Relaxed structures from a DFT study of a Ga dangling bond (backed by three N) near the interface of Si3N4 on the polar faces of GaN

They can include metastable forms and reference structures, such as a clean host or a free molecule. Learned potentials proposed many of the starting structures, and made any amorphous part.

A reaction's end (Ga75H22N146OSi50, net moment 1 μB), relaxed in HSE06:
294
Lattice="11.4786 0 0 -0.4415 11.4701 0 -0.2932 -0.2245 23.9293" pbc="T T T"
H 7.208 10.321 0.016
N 10.159 1.23 0.443
N 0.028 6.627 0.537
N 9.184 4.402 0.682
N 1.684 0.435 0.85
N 6.991 1.969 0.804
N 3.838 2.714 0.837
N 0.761 3.564 0.833
N 6.133 4.984 0.757
N 2.164 8.861 0.823
N 10.534 9.637 0.774
N 4.306 11.089 0.781
N 3.055 5.78 0.868
N 8.302 7.359 0.916
N 5.26 8.08 0.884
N 7.41 10.407 1
Ga 8.734 2.503 1.246
Ga 10.13 7.842 1.338
Ga 9.224 10.971 1.303
Ga 6.527 0.278 1.448
Ga 3.373 0.903 1.448
Ga 0.401 1.681 1.355
Ga 5.69 3.178 1.402
Ga 10.95 4.875 1.408
Ga 7.846 5.564 1.447
Ga 4.751 6.264 1.405
Ga 1.78 7.033 1.354
Ga 0.836 10.184 1.378
Ga 2.581 4.088 1.455
Ga 6.993 8.618 1.545
Ga 3.913 9.338 1.486
N 0.347 1.754 3.326
N 8.788 2.519 3.257
N 10.96 4.843 3.325
N 1.686 7.1 3.336
N 10.098 7.855 3.297
N 0.806 10.132 3.35
N 9.21 10.948 3.28
N 6.525 0.209 3.394
N 3.47 0.959 3.396
N 5.648 3.274 3.36
N 2.564 4.014 3.396
N 7.868 5.559 3.366
N 4.809 6.327 3.374
N 6.993 8.621 3.447
N 3.903 9.373 3.402
Ga 7.005 2.01 3.946
Ga 1.674 0.463 3.966
Ga 10.08 1.25 3.968
Ga 3.895 2.749 4.013
Ga 0.796 3.525 3.981
Ga 9.204 4.281 3.97
Ga 6.096 5.043 4.01
Ga 3.018 5.82 3.968
Ga -0.057 6.612 3.998
Ga 8.341 7.344 3.999
Ga 5.222 8.092 4.047
Ga 2.114 8.871 4.005
Ga 10.52 9.657 3.955
Ga 7.445 10.435 3.988
Ga 4.337 11.166 4.042
N 1.676 0.48 5.937
N 10.074 1.248 5.923
N 6.997 2.006 5.915
N 0.799 3.539 5.933
N 9.204 4.295 5.92
N 3.012 5.829 5.934
N -0.072 6.6 5.94
N 8.326 7.358 5.936
N 2.12 8.891 5.95
N 10.51 9.663 5.91
N 7.435 10.427 5.934
N 3.893 2.769 5.962
N 6.104 5.053 5.951
N 5.215 8.11 5.98
N 4.333 11.174 5.983
Ga 6.551 0.227 6.577
Ga 3.44 0.988 6.587
Ga 0.359 1.76 6.58
Ga 8.75 2.514 6.571
Ga 5.667 3.264 6.576
Ga 2.565 4.05 6.581
Ga 10.967 4.812 6.576
Ga 7.873 5.571 6.553
Ga 4.772 6.317 6.592
Ga 1.7 7.106 6.582
Ga 10.087 7.886 6.566
Ga 6.992 8.64 6.561
Ga 3.882 9.385 6.594
Ga 0.794 10.168 6.582
Ga 9.195 10.936 6.568
N 6.538 0.22 8.538
N 3.447 1.001 8.54
N 0.358 1.775 8.541
N 8.742 2.526 8.524
N 5.664 3.265 8.527
N 2.565 4.06 8.541
N 10.977 4.824 8.528
N 7.866 5.585 8.489
N 4.773 6.311 8.543
N 1.703 7.123 8.527
N 10.085 7.904 8.504
N 6.982 8.645 8.505
N 3.877 9.377 8.535
N 0.789 10.176 8.543
N 9.179 10.95 8.514
Ga 9.195 4.326 9.12
Ga -0.067 6.633 9.129
Ga 8.319 7.371 9.11
Ga 5.222 8.104 9.132
Ga 4.315 11.161 9.129
Ga 1.678 0.491 9.177
Ga 10.07 1.253 9.163
Ga 6.982 2.001 9.18
Ga 3.892 2.797 9.175
Ga 0.818 3.55 9.211
Ga 6.119 5.043 9.151
Ga 2.995 5.84 9.203
Ga 2.107 8.902 9.209
Ga 10.492 9.691 9.186
Ga 7.428 10.417 9.166
N 9.198 4.363 11.048
N 8.323 7.383 11.027
N 1.699 0.532 11.122
N 10.056 1.27 11.107
N 3.899 2.814 11.138
N 6.136 5.01 11.101
N -0.063 6.676 11.057
N 5.231 8.069 11.075
N 10.426 9.736 11.144
N 7.4 10.41 11.133
N 4.274 11.112 11.077
N 6.984 1.976 11.153
N 0.82 3.582 11.202
N 2.983 5.862 11.162
N 2.101 8.919 11.175
Ga 3.476 0.996 11.636
Ga 10.959 4.909 11.645
Ga 6.47 0.165 11.711
Ga 8.772 2.584 11.69
Ga 7.869 5.637 11.716
Ga 4.791 6.271 11.712
Ga 10.071 7.927 11.705
Ga 6.99 8.602 11.704
Ga 3.903 9.297 11.717
Ga 0.345 1.764 11.8
Ga 5.675 3.248 11.781
Ga 1.655 7.149 11.828
Ga 9.107 11.019 11.816
Ga 2.586 4.101 11.896
Ga 0.734 10.236 11.889
H 0.297 1.593 13.348
N 6.074 -0.095 13.533
N 8.976 2.948 13.544
O 3.852 1.242 13.559
N 10.835 5.217 13.593
N 8.119 5.773 13.631
N 5.015 6.061 13.61
N 10.019 7.83 13.616
N 7.008 8.248 13.593
H 3.393 2.069 13.812
N 2.963 4.178 13.805
N 1.416 7.237 13.782
N 4.139 8.602 13.767
N 9.006 -0.012 13.919
N 5.604 3.144 13.855
H 0.019 4.549 14.008
H 6.566 3.369 14.114
Si 9.186 4.567 14.076
Si 8.434 7.412 14.148
H 4.409 9.531 14.121
H 2.7 10.571 14.13
Si 5.55 7.546 14.21
Si -0.201 6.863 14.279
N 1.98 9.872 14.299
Si 4.579 4.603 14.359
H 9.308 10.949 14.429
Si 5.444 1.256 14.478
H 0.455 2.654 14.452
Si 2.544 8.252 14.597
Si 6.933 11.176 14.616
Si 8.807 1.702 14.697
N 7.208 1.359 15.215
N 0.56 3.376 15.169
Si 2.179 3.883 15.304
Si 0.953 10.573 15.411
N 1.532 0.779 15.577
N 9.223 4.308 15.74
N 10.727 10.572 15.723
N 4.65 0.406 15.949
N 10.094 1.799 15.898
N 3.369 2.706 15.882
N 5.738 7.604 15.926
N 8.499 7.855 15.858
N 6.595 10.157 15.931
N -0.375 6.78 16.029
N 4.701 4.802 16.093
Si 10.617 3.425 16.174
Si -0.117 0.761 16.297
Si 3.04 1.145 16.349
N 2.865 7.929 16.273
H 9.066 5.09 16.359
N 1.957 5.225 16.424
Si 7.065 8.578 16.441
Si 9.817 7.567 16.914
Si 5.286 10.838 16.936
H 6.386 1.991 17.036
Si 4.548 3.316 16.999
Si 4.451 7.876 16.966
N 1.312 9.982 17.026
Si 3.461 5.376 17.222
Si 0.495 5.725 17.168
Si -0.349 10.167 17.373
N 11.068 4.184 17.617
N 4.286 9.529 17.561
N 5.698 2.318 17.721
Si 2.56 9.101 17.667
H 6.827 6.026 17.846
N -0.16 0.295 18.022
N 2.597 1.334 17.978
N 10.297 8.884 17.976
N 9.415 6.408 18.099
N 4.131 6.64 18.148
N 6.867 0.095 18.186
N 3.514 3.98 18.218
N 7.101 8.745 18.161
H 2.057 0.593 18.396
N 0.62 6.72 18.604
H 8.741 2.122 18.692
Si 7.943 5.969 18.803
Si 7.381 10.335 18.892
Si 2.685 2.718 18.966
N 9.65 2.186 19.139
Si 10.069 3.866 19.059
Si 5.924 1.25 19.156
N 8.366 4.404 19.346
Si 10.362 0.664 19.444
Si 10.58 6.49 19.386
N 2.151 8.794 19.388
N 8.984 10.646 19.529
Si 6.513 8.1 19.73
Si 10.11 9.268 19.673
Si 4.301 6.24 19.861
N 4.989 -0.088 19.961
N 1.303 3.006 19.978
Si 1.619 7.225 19.968
N 10.94 4.953 20.083
N 3.817 2.278 20.151
N 5.447 4.872 20.201
N 2.58 5.823 20.291
N 7.51 6.835 20.253
N 9.909 7.742 20.34
N 4.913 7.898 20.3
N 6.646 9.729 20.325
N 6.41 2.452 20.368
Si 7.121 4.021 20.444
N 2.15 0.288 20.526
Si 1.132 4.63 20.625
N -0.011 9.864 20.6
Si 1.737 10.031 20.603
Si 3.784 0.711 20.809
Si 4.914 3.333 20.776
Si 4.796 9.717 20.817
Si 1.142 1.576 21.064
H -0.363 10.687 21.105
N 11 0.911 21.151
Si 8.697 7.343 21.479
H 0.167 8.198 21.511
N 0.708 7.337 21.565
N 3.158 9.868 21.691
Si 7.276 10.072 21.92
N 8.38 0.259 22.155
N 7.371 4.28 22.178
N 0.776 4.81 22.329
N 8.209 8.719 22.323
N 4.529 3.616 22.426
N 9.549 6.002 22.365
N 5.547 10.136 22.411
H 7.576 0.799 22.492
N 4.085 0.925 22.482
Si 9.812 1.242 22.512
N 1.681 2.286 22.544
N 10.125 3.015 22.524
H 5.501 6.107 22.556
Si -0.166 6.214 22.65
Si 8.975 4.376 22.839
Si 5.794 4.71 22.937
Si 3.433 2.393 23.047
Si 0.381 3.334 23.044
Si 4.068 10.819 22.965
H 1.931 8.637 23.734
H 10.17 9.394 23.685
H 7.958 7.297 23.838
H 5.003 7.91 23.796
